Relaxed crystal structures

In3Te2Se2 (C2/m), relaxed in rev-vdW-DF2:
{"group": "C2/m", "cell": {"a": 13.558, "b": 4.129, "c": 7.147, "beta": 97.57}, "sites": [["In", "2a", 0, 0, 0], ["In", "4i", 0.2629, 0, 0.7581], ["Te", "4i", 0.116, 0, 0.3896], ["Se", "4i", 0.3692, 0, 0.1161]]}

In3Te2Se2 (R-3m), relaxed in rev-vdW-DF2:
{"group": "R-3m", "cell": {"a": 4.185, "c": 39.225}, "sites": [["In", "3a", 0, 0, 0], ["In", "6c", 0, 0, 0.4218], ["Se", "6c", 0, 0, 0.2924], ["Te", "6c", 0, 0, 0.1277]]}
